Relaxed surfaces of CsTaW3Se2S6 (P63/mmc)

Miller indices refer to the conventional cell with roughly a = 6.5 Å, c = 18.1 Å. A slab's termination, or an adsorbate's site, needn't be the most stable one. Unless it was free, the lattice is the bulk crystal's, which may come from another functional.

A (0001) slab (4 Cs, 24 S, 8 Se, 4 Ta and 12 W atoms), relaxed in r2SCAN+rVV10:
52
Lattice="6.49 0 0 0 11.241 0 0 0 34.2539" pbc="T T F"
Cs 0 11.236 8.431
Se 0 3.743 10.98
Se 3.245 9.362 10.973
S 1.655 0.951 11.106
S 4.835 0.951 11.106
S 3.245 3.724 11.089
S 1.606 6.561 11.085
S 4.884 6.561 11.085
S 0 9.322 11.101
W 0 5.647 12.642
Ta 3.245 5.616 12.646
W 1.606 8.406 12.647
W 4.884 8.406 12.647
W 3.245 0.014 12.656
W 1.649 2.799 12.653
W 4.841 2.799 12.653
Ta 0 11.235 12.654
S 1.648 0.947 14.206
S 4.842 0.947 14.206
S 3.245 3.716 14.208
S 1.595 6.567 14.202
S 4.895 6.567 14.202
S 0 9.326 14.2
Se 0 3.749 14.323
Se 3.245 9.356 14.327
Cs 3.245 5.63 17.125
Cs 0 11.231 17.129
Se 3.245 1.871 19.931
Se 0 7.506 19.927
S 0 1.904 20.046
S 1.597 4.673 20.048
S 4.893 4.673 20.048
S 3.245 7.535 20.054
S 1.65 10.295 20.052
S 4.84 10.295 20.052
Ta 0 0.005 21.607
W 1.596 2.821 21.601
W 4.894 2.821 21.601
W 0 5.607 21.598
Ta 3.245 5.626 21.6
W 1.639 8.455 21.607
W 4.851 8.455 21.607
W 3.245 11.214 21.612
S 1.59 4.669 23.148
S 4.9 4.669 23.148
S 0 1.897 23.165
S 3.245 7.54 23.153
S 1.639 10.3 23.169
S 4.851 10.3 23.169
Se 3.245 1.878 23.274
Se 0 7.5 23.281
Cs 3.245 5.626 25.823

A (10-13) slab (6 Cs, 36 S, 12 Se, 6 Ta and 18 W atoms), relaxed in r2SCAN+rVV10 with the first 26 atoms held:
78
Lattice="6.49 0 0 3.245 24.5721 0 0 0 27.9964" pbc="T T F"
Cs 6.49 20.715 12.278
S 1.596 11.825 12.927
S 4.894 11.825 12.927
S 3.245 16.044 12.981
Se 6.49 16.113 13.088
W 1.602 1.314 13.309
W 4.888 1.314 13.309
Ta 3.245 13.608 13.3
W 6.49 13.591 13.318
S 4.841 23.489 13.586
S 8.139 23.489 13.586
S 6.49 3.074 13.707
Se 3.245 3.184 13.769
Cs 6.49 6.501 14.323
Se 3.245 9.818 14.876
S 6.49 9.928 14.938
S 4.894 14.085 15.059
S 8.086 14.085 15.059
W 1.602 11.688 15.336
W 4.888 11.688 15.336
W 3.245 23.982 15.327
Ta 6.49 23.966 15.345
Se 3.245 21.461 15.558
S 1.596 1.177 15.718
S 4.894 1.177 15.718
S 6.49 21.529 15.664
Se 3.245 19.016 7.787
S 3.245 6.585 8.065
S 6.49 19.43 8.138
Cs 6.49 0.051 8.361
S 4.88 15.79 8.775
S 8.1 15.79 8.775
Se 6.49 6.754 8.905
S 1.652 2.934 9.419
S 4.838 2.934 9.419
W 3.245 17.412 9.362
Ta 6.49 17.568 9.352
W 1.95 5.231 9.454
W 4.54 5.231 9.454
Cs 3.245 9.481 10.524
Se 6.49 13.69 10.782
S 3.245 13.782 10.839
S 4.83 18.013 11.059
S 8.151 18.013 11.059
W 3.245 3.29 11.269
Ta 6.49 3.333 11.263
W 4.845 15.55 11.254
W 8.135 15.55 11.254
Se 3.245 0.759 11.446
S 6.49 0.877 11.558
S 1.683 5.119 11.737
S 4.807 5.119 11.737
S 1.687 7.876 16.907
S 4.803 7.876 16.907
S 6.49 12.126 17.102
Se 3.245 12.234 17.192
W 3.245 9.705 17.379
Ta 6.49 9.668 17.375
W 4.887 22.01 17.385
W 8.093 22.01 17.385
Cs 3.245 16.233 17.48
S 4.887 19.528 17.571
S 8.093 19.528 17.571
S 6.49 23.777 17.803
Se 3.245 23.871 17.864
Cs 3.245 3.861 18.079
W 1.916 7.821 19.199
W 4.574 7.821 19.199
S 1.638 10.104 19.205
S 4.852 10.104 19.205
Ta 3.245 20.023 19.294
W 6.49 20.132 19.25
Se 6.49 6.24 19.65
S 4.869 21.773 19.859
S 8.111 21.773 19.859
S 3.245 18.24 20.611
S 3.245 6.656 20.725
Se 6.49 18.53 20.821

A (10-12) slab (6 Cs, 36 S, 12 Se, 6 Ta and 18 W atoms), relaxed in r2SCAN+rVV10 with the first 28 atoms held:
78
Lattice="6.49 0 0 0 21.1149 0 0 0 30.5623" pbc="T T F"
S 0 7.692 12.857
Se 3.245 7.779 12.948
S 1.649 3.542 13.621
S 4.841 3.542 13.621
Ta 0 5.363 13.642
W 0 15.934 13.621
Ta 3.245 15.921 13.642
W 3.245 5.351 13.662
S 1.596 17.743 13.663
S 4.894 17.743 13.663
Se 0 13.505 14.335
S 3.245 13.592 14.426
S 1.649 6.171 15.274
S 4.841 6.171 15.274
Se 0 1.95 15.921
S 3.245 2.07 15.961
W 1.643 3.874 16.01
W 4.847 3.874 16.01
Cs 0 9.146 16.02
W 1.643 14.418 16.031
W 4.847 14.418 16.031
Cs 3.245 19.703 16.02
S 3.245 16.222 16.08
Se 0 16.342 16.12
S 1.649 12.121 16.767
S 4.841 12.121 16.767
S 3.245 4.7 17.615
Se 0 4.787 17.706
Se 0 9.531 7.059
S 1.653 20.357 8.116
S 4.837 20.357 8.116
S 1.585 6.488 8.806
S 4.905 6.488 8.806
W 0 8.281 8.981
Ta 3.245 8.21 9.072
Ta 0 18.985 9.146
W 3.245 19.014 9.166
Se 3.245 16.601 9.512
S 0 16.664 9.602
S 1.583 9.226 10.507
S 4.907 9.226 10.507
Cs 0 1.708 10.662
Se 3.245 4.953 11.168
S 0 5.077 11.208
W 1.593 6.884 11.229
W 4.897 6.884 11.229
Cs 3.245 12.209 11.25
W 1.604 17.462 11.282
W 4.886 17.462 11.282
S 0 19.341 11.435
Se 3.245 19.443 11.514
S 1.595 15.147 11.981
S 4.895 15.147 11.981
S 1.599 0.55 18.384
S 4.891 0.55 18.384
W 0 2.385 18.413
Ta 3.245 2.371 18.415
Ta 0 12.916 18.382
W 3.245 12.9 18.39
S 1.66 14.723 18.441
S 4.83 14.723 18.441
S 0 10.452 19.038
Se 3.245 10.402 19.119
S 1.618 3.196 20.046
S 4.872 3.196 20.046
Cs 3.245 6.942 20.591
W 1.557 0.892 20.734
W 4.933 0.892 20.734
W 1.438 11.321 20.674
W 5.052 11.321 20.674
Cs 0 16.804 20.716
S 0 20.203 20.704
S 0 13.192 20.922
Se 3.245 13.097 20.987
Se 3.245 20.639 21.863
S 0 1.67 22.326
S 1.617 10.004 22.346
S 4.873 10.004 22.346

A (10-12) slab (6 Cs, 36 S, 12 Se, 6 Ta and 18 W atoms), relaxed in r2SCAN+rVV10 with the first 28 atoms held:
78
Lattice="6.49 0 0 0 21.1149 0 0 0 30.5623" pbc="T T F"
S 0 7.692 12.857
Se 3.245 7.779 12.948
S 1.649 3.542 13.621
S 4.841 3.542 13.621
Ta 0 5.363 13.642
W 0 15.934 13.621
Ta 3.245 15.921 13.642
W 3.245 5.351 13.662
S 1.596 17.743 13.663
S 4.894 17.743 13.663
Se 0 13.505 14.335
S 3.245 13.592 14.426
S 1.649 6.171 15.274
S 4.841 6.171 15.274
Se 0 1.95 15.921
S 3.245 2.07 15.961
W 1.643 3.874 16.01
W 4.847 3.874 16.01
Cs 0 9.146 16.02
W 1.643 14.418 16.031
W 4.847 14.418 16.031
Cs 3.245 19.703 16.02
S 3.245 16.222 16.08
Se 0 16.342 16.12
S 1.649 12.121 16.767
S 4.841 12.121 16.767
S 3.245 4.7 17.615
Se 0 4.787 17.706
Se 0 9.523 7.067
S 1.651 20.385 8.148
S 4.839 20.385 8.148
S 1.59 6.486 8.809
S 4.9 6.486 8.809
W 0 8.272 8.992
Ta 3.245 8.215 9.06
Ta 0 18.984 9.138
W 3.245 19.015 9.161
Se 3.245 16.6 9.513
S 0 16.662 9.602
S 1.588 9.222 10.506
S 4.902 9.222 10.506
Cs 0 1.701 10.597
Se 3.245 4.948 11.169
S 0 5.077 11.209
W 1.599 6.882 11.23
W 4.891 6.882 11.23
Cs 3.245 12.221 11.23
W 1.604 17.459 11.281
W 4.886 17.459 11.281
S 0 19.341 11.428
Se 3.245 19.44 11.51
S 1.595 15.146 11.981
S 4.895 15.146 11.981
S 1.599 0.55 18.388
S 4.891 0.55 18.388
W 0 2.385 18.413
Ta 3.245 2.372 18.416
Ta 0 12.915 18.383
W 3.245 12.899 18.391
S 1.66 14.722 18.441
S 4.83 14.722 18.441
S 0 10.452 19.04
Se 3.245 10.403 19.119
S 1.617 3.197 20.045
S 4.873 3.197 20.045
Cs 3.245 7.007 20.602
W 1.551 0.899 20.739
W 4.939 0.899 20.739
W 1.439 11.323 20.675
W 5.051 11.323 20.675
Cs 0 16.794 20.693
S 0 20.208 20.696
S 0 13.192 20.923
Se 3.245 13.098 20.989
Se 3.245 20.716 21.936
S 0 1.675 22.334
S 1.616 10.004 22.347
S 4.874 10.004 22.347

A (20-23) slab (10 Cs, 60 S, 20 Se, 10 Ta and 30 W atoms), relaxed in r2SCAN+rVV10 with the first 47 atoms held:
130
Lattice="6.49 0 0 3.245 39.525 0 0 0 29.0885" pbc="T T F"
Cs 6.49 24.249 12.385
S 1.649 1.057 12.822
S 4.841 1.057 12.822
S 6.49 20.8 12.864
Se 3.245 20.924 12.888
W 1.602 19.003 13.032
W 4.888 19.003 13.032
Ta 3.245 38.771 13.021
W 6.49 38.781 12.999
S 6.49 30.507 13.232
S 1.596 10.725 13.273
S 4.894 10.725 13.273
Se 3.245 30.605 13.312
Cs 3.245 13.768 13.656
S 1.596 16.811 14.039
S 4.894 16.811 14.039
Se 6.49 36.456 14
S 3.245 36.554 14.08
W 1.602 8.533 14.28
W 4.888 8.533 14.28
W 3.245 28.28 14.313
Ta 6.49 28.29 14.291
Se 3.245 6.612 14.424
S 6.49 6.736 14.448
S 4.841 26.479 14.49
S 8.139 26.479 14.49
Cs 6.49 3.287 14.927
S 4.894 19.621 15.364
S 8.086 19.621 15.364
S 3.245 39.364 15.405
Se 6.49 39.487 15.43
W 6.49 17.82 15.54
Ta 3.245 17.81 15.562
W 4.847 37.567 15.573
W 8.133 37.567 15.573
S 6.49 9.546 15.774
S 4.841 29.289 15.815
S 8.139 29.289 15.815
Se 3.245 9.644 15.854
Cs 6.49 32.332 16.198
Se 6.49 15.495 16.542
S 3.245 15.593 16.622
S 4.841 35.375 16.58
S 8.139 35.375 16.58
Ta 6.49 7.329 16.833
W 4.847 27.097 16.822
W 8.133 27.097 16.822
S 1.716 11.851 7.315
Se 7.991 31.732 7.559
S 1.657 19.27 8.927
S 4.842 19.265 8.941
Se 3.245 38.974 8.856
Cs 7.464 15.834 8.981
S 6.491 38.996 8.994
Se 6.353 9.57 9.223
S 3.149 9.339 9.275
S 4.893 29.058 9.252
W 1.794 11.29 9.382
S 8.089 28.79 9.432
Ta 3.023 30.706 9.354
W 6.697 30.701 9.385
Cs 3.195 5.573 9.893
Cs 3.202 35.3 9.85
W 4.437 11.145 9.977
Se 6.491 2.351 10.214
S 3.204 13.099 10.155
S 4.841 22.032 10.232
S 8.154 22.027 10.225
S 3.246 2.228 10.29
W 3.253 20.254 10.429
Ta 6.494 20.251 10.434
W 1.664 0.45 10.48
W 4.827 0.451 10.48
S 4.888 31.819 10.588
Se 6.504 12.332 10.931
S 8.098 31.803 10.935
Se 3.249 17.925 11.439
S 6.487 18.026 11.524
S 4.892 37.783 11.503
S 8.086 37.785 11.504
W 8.097 29.523 11.733
W 4.883 29.56 11.696
Ta 3.254 9.666 11.793
W 6.485 9.793 11.767
S 1.533 7.919 11.905
S 4.918 7.909 11.922
Se 3.277 27.617 11.869
S 6.46 27.743 11.893
W 3.243 7.327 16.831
Se 6.469 25.164 16.942
S 1.641 5.513 17.022
S 4.846 5.512 17.02
S 3.249 25.285 16.981
Cs 3.526 21.827 17.641
Se 6.474 18.56 17.95
S 4.84 38.208 17.932
S 8.14 38.208 17.932
S 3.262 18.349 17.951
Ta 6.49 36.41 18.04
W 3.245 36.385 18.095
W 1.555 16.594 18.171
W 4.922 16.59 18.16
S 3.246 28.117 18.336
S 1.639 8.303 18.375
S 4.846 8.296 18.375
Se 6.473 28.215 18.397
Cs 6.401 11.306 18.661
S 1.704 14.243 19.086
Se 3.245 34.004 19.158
W 1.717 6.104 19.33
W 4.77 6.099 19.33
S 4.899 14.357 19.313
Ta 3.138 25.916 19.32
W 6.581 25.901 19.331
S 8.079 24.057 19.448
S 3.242 4.299 19.472
W 5.246 35.306 20.227
W 7.734 35.305 20.227
W 3.117 15.622 20.349
Ta 6.767 15.592 20.408
S 6.49 33.328 20.416
S 1.691 17.476 20.549
S 4.907 17.229 20.601
Se 3.245 36.959 20.642
S 4.911 25.155 20.703
Cs 6.49 39.424 20.747
Se 6.489 5.23 20.833
S 3.245 7.091 20.827
S 8.068 26.915 20.834
S 6.49 36.21 22.014
